Relaxed structures: F-43m InP(110) on Pm-3m KMnF3(110)

2 cells of InP(110) on 1 of KMnF3(110), with [001] along [1-10]; the film is strained by −0.2% and −0.2% in the plane and +0.3% along its normal. The learned potential PET-MAD placed the film on the substrate, for up to three pairs of terminations. DFT then relaxed up to 6 Å on each side of the interface, with the rest of the substrate held and the rest of the film rigid, and the same atoms of each slab alone.

The interface (42 F, 22 In, 14 K, 14 Mn and 22 P atoms), relaxed in r2SCAN+rVV10:
114
Lattice="5.8731 0 0 0 8.3057 0 0 0 56" pbc="T T F"
F 4.467 0.002 6.842
F 4.467 4.152 6.842
K 3.185 2.078 7.89
K 3.185 6.231 7.89
Mn 5.867 0.002 8.078
F 0.249 2.079 8.07
Mn 5.866 4.155 8.078
F 0.251 6.231 8.072
F 1.649 0 9.165
F 1.646 4.153 9.167
F 4.539 0.001 9.566
F 4.539 4.154 9.566
Mn 2.94 0.001 10.766
K 0.039 2.078 10.816
F 2.9 2.078 10.781
Mn 2.939 4.154 10.766
K 0.041 6.23 10.815
F 2.899 6.232 10.781
F 1.468 0 12.162
F 4.405 0 12.162
F 1.468 4.153 12.162
F 4.405 4.153 12.162
Mn 0 0 13.631
F 0 2.076 13.631
K 2.937 2.076 13.631
Mn 0 4.153 13.631
F 0 6.229 13.631
K 2.937 6.229 13.631
F 1.468 0 15.099
F 4.405 0 15.099
F 1.468 4.153 15.099
F 4.405 4.153 15.099
Mn 2.937 0 16.567
K 0 2.076 16.567
F 2.937 2.076 16.567
Mn 2.937 4.153 16.567
K 0 6.229 16.567
F 2.937 6.229 16.567
F 1.468 0 18.035
F 4.405 0 18.035
F 1.468 4.153 18.035
F 4.405 4.153 18.035
Mn 0 0 19.504
F 0 2.076 19.504
K 2.937 2.076 19.504
Mn 0 4.153 19.504
F 0 6.229 19.504
K 2.937 6.229 19.504
F 1.468 0 20.972
F 4.405 0 20.972
F 1.468 4.153 20.972
F 4.405 4.153 20.972
K 0.002 2.08 22.311
K 0.002 6.232 22.311
F 2.902 2.079 22.388
F 2.903 6.229 22.387
Mn 2.973 0.001 22.459
Mn 2.973 4.154 22.458
F 4.664 0.007 23.695
F 4.665 4.16 23.697
F 1.876 0 24.218
F 1.874 4.154 24.221
F 0.1 2.082 24.948
F 0.099 6.239 24.949
Mn 0.149 0.012 25.259
Mn 0.15 4.165 25.26
K 3.254 2.072 25.362
K 3.254 6.225 25.362
F 4.513 4.128 26.613
F 4.512 8.281 26.614
P 1.224 2.003 27.955
P 1.225 6.156 27.955
In 5.741 4.081 28.494
In 5.741 8.233 28.493
In 2.55 2.006 30.135
In 2.55 6.159 30.135
P 4.013 4.083 30.294
P 4.013 8.236 30.294
P 1.133 2.01 32.289
In 5.532 4.087 32.349
P 1.134 6.163 32.289
In 5.532 8.24 32.349
In 2.573 2.01 34.404
P 4.045 4.087 34.404
In 2.573 6.163 34.404
P 4.045 8.24 34.404
P 1.109 2.011 36.49
In 5.51 4.086 36.491
P 1.109 6.163 36.49
In 5.51 8.239 36.491
In 2.573 2.01 38.577
P 4.045 4.087 38.577
In 2.573 6.163 38.577
P 4.045 8.24 38.577
P 1.109 2.011 40.664
In 5.51 4.086 40.664
P 1.109 6.163 40.664
In 5.51 8.239 40.664
In 2.573 2.01 42.751
P 4.045 4.087 42.75
In 2.573 6.163 42.751
P 4.045 8.24 42.75
In 5.531 4.091 44.8
In 5.531 8.243 44.8
P 1.14 2.014 44.86
P 1.14 6.166 44.86
P 4.053 4.09 46.898
P 4.053 8.243 46.898
In 2.587 2.014 46.998
In 2.587 6.167 46.998
In 0.055 4.093 48.565
In 0.055 8.246 48.565
P 1.291 2.015 49.223
P 1.291 6.168 49.223

The strained slab of F-43m InP(110) alone (22 In and 22 P atoms), relaxed in r2SCAN+rVV10:
44
Lattice="5.8731 0 0 0 8.3057 0 0 0 34.56" pbc="T T F"
P 1.372 2.009 6.619
P 1.372 6.162 6.619
In 0.133 4.085 7.286
In 0.133 8.238 7.286
In 2.65 2.007 8.843
In 2.65 6.16 8.843
P 4.124 4.084 8.957
P 4.124 8.237 8.957
P 1.215 2.005 10.993
In 5.607 4.081 11.049
P 1.215 6.157 10.993
In 5.607 8.234 11.049
In 2.649 2 13.105
P 4.121 4.077 13.105
In 2.649 6.153 13.105
P 4.121 8.23 13.105
P 1.185 2.001 15.191
In 5.585 4.076 15.192
P 1.185 6.154 15.191
In 5.585 8.229 15.192
In 2.649 2 17.278
P 4.121 4.077 17.278
In 2.649 6.153 17.278
P 4.121 8.23 17.278
P 1.185 2.001 19.364
In 5.585 4.076 19.365
P 1.185 6.154 19.364
In 5.585 8.229 19.365
In 2.649 2 21.451
P 4.121 4.077 21.451
In 2.649 6.153 21.451
P 4.121 8.23 21.451
In 5.607 4.081 23.501
In 5.607 8.233 23.501
P 1.216 2.003 23.561
P 1.216 6.156 23.561
P 4.128 4.08 25.599
P 4.128 8.233 25.599
In 2.663 2.004 25.698
In 2.663 6.157 25.698
In 0.131 4.083 27.266
In 0.131 8.236 27.266
P 1.367 2.005 27.924
P 1.367 6.158 27.924
